Relaxed surfaces of Sb2TeSe2 (R3m)

Miller indices refer to the conventional cell with roughly a = 4.1 Å, c = 30.3 Å. A slab's termination, or an adsorbate's site, needn't be the most stable one. Unless it was free, the lattice is the bulk crystal's, which may come from another functional.

A (11-20) slab (8 Sb, 8 Se and 4 Te atoms), relaxed in r2SCAN+rVV10 with the first 10 atoms held:
20
Lattice="7.1292 0 0 2.3764 9.8929 0 0 0 20.4541" pbc="T T F"
Sb 3.565 0.035 9.198
Te 1.188 1.799 9.198
Se 5.941 4.757 9.198
Sb 3.565 6.26 9.198
Se 8.317 8.072 9.198
Sb 7.129 0.035 11.256
Te 4.753 1.799 11.256
Se 2.376 4.757 11.256
Sb 7.129 6.26 11.256
Se 4.753 8.072 11.256
Te 4.676 1.562 7.112
Sb 7.055 0.038 7.35
Se 2.342 4.852 7.382
Sb 7.199 6.212 7.415
Se 4.776 8.066 7.514
Se 8.341 8.066 12.94
Sb 3.634 6.212 13.039
Sb 3.49 0.038 13.104
Se 5.906 4.852 13.072
Te 1.112 1.562 13.342

A (11-20) slab with H added as an adsorbate (1 H, 8 Sb, 8 Se and 4 Te atoms, net moment 1 μB), relaxed in r2SCAN+rVV10 with the first 10 atoms held:
21
Lattice="7.1292 0 0 2.3764 9.8929 0 0 0 20.4541" pbc="T T F"
Te 4.676 1.562 5.862
Sb 7.055 0.038 6.1
Se 2.342 4.852 6.132
Sb 7.199 6.212 6.165
Se 4.776 8.066 6.264
Sb 3.565 0.035 7.948
Te 1.188 1.799 7.948
Se 5.941 4.757 7.948
Sb 3.565 6.26 7.948
Se 8.317 8.072 7.948
Sb 6.999 0.293 10.196
Te 4.64 1.972 10.283
Sb 7.456 6.405 10.537
Se 4.861 8.331 10.494
Se 2.62 5.062 11.064
H 5.51 4.165 11.764
Sb 3.347 0.305 12.173
Se 8.288 8.213 12.234
Te 0.952 1.794 12.286
Sb 3.64 6.91 12.489
Se 6.052 5.222 12.645

A (11-20) slab with H added as an adsorbate (1 H, 8 Sb, 8 Se and 4 Te atoms, net moment 1 μB), relaxed in HSE06+D4 with the first 10 atoms held:
21
Lattice="7.1292 0 0 2.3764 9.8929 0 0 0 20.4541" pbc="T T F"
Te 4.676 1.562 5.862
Sb 7.055 0.038 6.1
Se 2.342 4.852 6.132
Sb 7.199 6.212 6.165
Se 4.776 8.066 6.264
Sb 3.565 0.035 7.948
Te 1.188 1.799 7.948
Se 5.941 4.757 7.948
Sb 3.565 6.26 7.948
Se 8.317 8.072 7.948
Sb 6.995 0.28 10.118
Te 4.653 1.952 10.249
Sb 7.435 6.41 10.432
Se 4.837 8.315 10.412
Se 2.578 5.053 10.948
H 5.494 4.148 11.652
Sb 3.341 0.268 12.084
Se 8.274 8.206 12.124
Te 0.976 1.787 12.166
Sb 3.602 6.9 12.358
Se 6.009 5.232 12.512
